Relaxed structures: Cmcm ZrSi(010) on R-3m CuGaO2(01-12)

5 cells of ZrSi(010) on 4 of CuGaO2(01-12), with [201] along [4-1-3-1]; the film is strained by +0.5% and −0.2% in the plane and +0.1% along its normal. The learned potential PET-MAD placed the film on the substrate, for up to three pairs of terminations. DFT then relaxed up to 6 Å on each side of the interface, with the rest of the substrate held and the rest of the film rigid, and the same atoms of each slab alone.

The interface (36 Cu, 36 Ga, 72 O, 30 Si and 30 Zr atoms), relaxed in r2SCAN+rVV10:
204
Lattice="5.92 5.9763 0 -5.92 5.9763 0 0 0 50.4" pbc="T T F"
O -0.001 1.851 7.345
O -2.961 7.828 7.345
O -0.001 7.828 7.345
O 2.959 7.828 7.345
Cu 0.001 0.082 7.914
Ga -1.481 2.864 7.932
Ga 1.479 2.864 7.932
Cu -2.959 6.058 7.914
Cu 0.001 6.058 7.914
Cu 2.961 6.058 7.914
Ga -1.481 8.841 7.932
Ga 1.479 8.841 7.932
O -2.959 4.229 8.299
O 0.001 4.229 8.299
O 2.961 4.229 8.299
O 0.001 10.205 8.299
O -1.479 2.615 9.849
O 1.481 2.615 9.849
O -1.479 8.591 9.849
O 1.481 8.591 9.849
Ga -2.96 3.848 10.283
Ga 0 3.848 10.283
Ga 2.96 3.848 10.283
Cu -4.437 6.814 10.35
Cu -1.477 6.814 10.35
Cu 1.483 6.814 10.35
Cu 4.442 6.814 10.35
Ga 0 9.824 10.283
O -4.439 5.037 10.823
O -1.479 5.037 10.823
O 1.481 5.037 10.823
O 4.441 5.037 10.823
O -2.96 3.352 12.222
O 0 3.352 12.222
O 2.96 3.352 12.222
O 0 9.328 12.222
Cu 0 1.578 12.751
Ga -4.44 4.566 12.751
Ga -1.48 4.566 12.751
Ga 1.48 4.566 12.751
Ga 4.44 4.566 12.751
Cu -2.96 7.554 12.751
Cu 0 7.554 12.751
Cu 2.96 7.554 12.751
O -2.96 5.78 13.28
O 0 5.78 13.28
O 2.96 5.78 13.28
O 0 11.757 13.28
O -1.48 4.085 14.678
O 1.48 4.085 14.678
O -1.48 10.061 14.678
O 1.48 10.061 14.678
Cu -1.48 2.311 15.207
Cu 1.48 2.311 15.207
Ga -2.96 5.299 15.207
Ga 0 5.299 15.207
Ga 2.96 5.299 15.207
Cu -1.48 8.287 15.207
Cu 1.48 8.287 15.207
Ga 0 11.276 15.207
O -4.44 6.513 15.737
O -1.48 6.513 15.737
O 1.48 6.513 15.737
O 4.44 6.513 15.737
O -2.96 4.818 17.134
O 0 4.818 17.134
O 2.96 4.818 17.134
O 0 10.794 17.134
Cu -2.96 3.044 17.664
Cu 0 3.044 17.664
Cu 2.96 3.044 17.664
Ga -4.44 6.032 17.664
Ga -1.48 6.032 17.664
Ga 1.48 6.032 17.664
Ga 4.44 6.032 17.664
Cu 0 9.021 17.664
O 0 1.27 18.193
O -2.96 7.247 18.193
O 0 7.246 18.193
O 2.96 7.247 18.193
O -4.44 5.551 19.591
O -1.48 5.551 19.591
O 1.48 5.551 19.591
O 4.44 5.551 19.591
Ga 0 0.789 20.12
Cu -1.48 3.777 20.12
Cu 1.48 3.777 20.12
Ga -2.96 6.765 20.12
Ga 0 6.765 20.12
Ga 2.96 6.765 20.12
Cu -1.48 9.754 20.12
Cu 1.48 9.754 20.12
O -1.48 2.003 20.65
O 1.48 2.003 20.65
O -1.48 7.979 20.65
O 1.48 7.979 20.65
O 0 0.308 22.047
O -2.96 6.284 22.047
O 0 6.284 22.047
O 2.96 6.284 22.047
Ga -1.48 1.522 22.577
Ga 1.48 1.522 22.577
Cu -2.96 4.51 22.577
Cu 0 4.51 22.577
Cu 2.96 4.51 22.577
Ga -1.48 7.498 22.577
Ga 1.48 7.498 22.577
Cu 0 10.486 22.577
O -0.004 2.735 23.104
O -2.961 8.714 23.106
O -0.003 8.715 23.1
O 2.967 8.707 23.111
O -4.454 7.024 24.499
O -1.492 7.018 24.48
O 1.488 7.032 24.486
O 4.46 6.992 24.519
Cu -1.527 5.233 24.924
Cu 1.499 5.245 24.887
Ga 0.004 2.271 25.025
Cu -4.423 5.241 25.004
Cu 4.456 5.201 25.027
Ga -2.971 8.239 25.034
Ga -0.016 8.224 25.007
Ga 2.983 8.187 25.046
O -1.513 3.495 25.52
O 1.495 3.529 25.516
O -1.465 9.416 25.62
O 1.474 9.45 25.561
O -3.052 7.69 26.897
O 0.031 7.681 26.882
O 0.029 1.975 26.956
O 3.028 7.753 27.001
Ga 1.487 8.854 27.393
Ga -1.467 3.126 27.461
Ga 1.408 3.308 27.462
Cu -3.204 5.976 27.542
Ga -1.527 8.701 27.543
O -0.124 4.446 27.936
O 3.058 4.016 28.047
O -3.125 4.19 28.082
Cu 3.595 5.99 28.263
Cu 0.191 0.705 28.369
Cu 0.159 6.41 28.38
O 0.021 9.646 28.476
Si -0.344 10.901 29.68
Si -2.855 3.622 29.826
Si -1.658 7.191 29.833
Si 1.899 6.178 29.934
Si 0.823 2.377 29.995
Zr 3.069 3.711 30.306
Zr -0.382 4.745 30.328
Zr 4.287 7.31 30.494
Zr 0.667 8.448 30.502
Zr -3.919 6.048 30.582
Zr -0.433 10.82 32.507
Zr 0.752 2.453 32.647
Zr -2.807 3.686 32.607
Zr 1.934 6.047 32.614
Zr -1.615 7.247 32.603
Si 3.122 3.662 33.195
Si -0.432 4.853 33.198
Si 4.299 7.237 33.237
Si 0.754 8.452 33.239
Si -3.993 6.042 33.266
Si 0.157 0.67 34.794
Si 1.341 4.256 34.794
Si -2.211 5.452 34.794
Si 2.525 7.842 34.794
Si -1.027 9.037 34.794
Zr -1.027 3.061 35.467
Zr 3.709 5.452 35.467
Zr 0.157 6.647 35.467
Zr -3.395 7.842 35.467
Zr 1.341 10.232 35.467
Zr 0.157 0.67 37.546
Zr 1.341 4.256 37.546
Zr -2.211 5.452 37.546
Zr 2.525 7.842 37.546
Zr -1.027 9.037 37.546
Si -1.027 3.061 38.218
Si 3.709 5.452 38.218
Si 0.157 6.647 38.218
Si -3.395 7.842 38.218
Si 1.341 10.232 38.218
Si 0.749 2.465 39.779
Si -2.803 3.66 39.779
Si 1.933 6.051 39.779
Si -1.619 7.246 39.779
Si -0.435 10.832 39.779
Zr 3.118 3.659 40.377
Zr -0.434 4.854 40.377
Zr -3.986 6.05 40.377
Zr 4.302 7.245 40.377
Zr 0.75 8.44 40.377
Zr 0.75 2.463 42.564
Zr -2.801 3.658 42.564
Zr 1.935 6.048 42.564
Zr -1.617 7.244 42.564
Zr -0.434 10.829 42.564
Si 3.118 3.658 43.074
Si -0.434 4.853 43.074
Si -3.986 6.048 43.074
Si 4.302 7.244 43.074
Si 0.75 8.439 43.074

The strained slab of Cmcm ZrSi(010) alone (30 Si and 30 Zr atoms), relaxed in r2SCAN+rVV10:
60
Lattice="5.92 5.9763 0 -5.92 5.9763 0 0 0 26.88" pbc="T T F"
Si 0.743 2.48 6.842
Si -2.809 3.675 6.843
Si 1.927 6.066 6.842
Si -1.625 7.261 6.843
Si -0.441 10.847 6.843
Zr 3.111 3.675 7.354
Zr -0.441 4.871 7.354
Zr -3.993 6.066 7.355
Zr 4.295 7.261 7.354
Zr 0.743 8.457 7.354
Zr 0.743 2.481 9.558
Zr -2.81 3.676 9.558
Zr 1.926 6.067 9.558
Zr -1.625 7.262 9.558
Zr -0.441 10.848 9.558
Si 3.111 3.676 10.147
Si -0.442 4.871 10.147
Si -3.994 6.067 10.147
Si 4.294 7.262 10.147
Si 0.743 8.457 10.147
Si 0.15 0.688 11.729
Si 1.334 4.274 11.729
Si -2.218 5.469 11.729
Si 2.518 7.86 11.729
Si -1.034 9.055 11.729
Zr -1.034 3.079 12.401
Zr 3.702 5.469 12.401
Zr 0.15 6.664 12.401
Zr -3.402 7.86 12.401
Zr 1.334 10.25 12.401
Zr 0.15 0.688 14.48
Zr 1.334 4.274 14.48
Zr -2.218 5.469 14.48
Zr 2.518 7.86 14.48
Zr -1.034 9.055 14.48
Si -1.034 3.079 15.153
Si 3.702 5.469 15.153
Si 0.15 6.664 15.153
Si -3.402 7.86 15.153
Si 1.334 10.25 15.153
Si 0.742 2.482 16.714
Si -2.81 3.678 16.714
Si 1.926 6.068 16.714
Si -1.626 7.263 16.714
Si -0.442 10.849 16.714
Zr 3.111 3.677 17.312
Zr -0.441 4.872 17.312
Zr -3.993 6.067 17.312
Zr 4.295 7.262 17.312
Zr 0.743 8.458 17.312
Zr 0.743 2.48 19.498
Zr -2.808 3.675 19.498
Zr 1.927 6.066 19.498
Zr -1.624 7.261 19.498
Zr -0.441 10.847 19.498
Si 3.111 3.675 20.009
Si -0.441 4.871 20.009
Si -3.993 6.066 20.009
Si 4.295 7.261 20.009
Si 0.743 8.456 20.009
